Relaxed crystal structures

MgGe2O5 (Cmcm), relaxed in HSE06:
{"group": "Cmcm", "cell": {"a": 3.593, "b": 9.67, "c": 9.696}, "sites": [["Mg", "4c", 0, 0.1939, 0.25], ["Ge", "8f", 0, 0.1296, 0.5639], ["O", "4c", 0, 0.7936, 0.25], ["O", "8f", 0, 0.0499, 0.1112], ["O", "8f", 0, 0.3127, 0.0549]]}
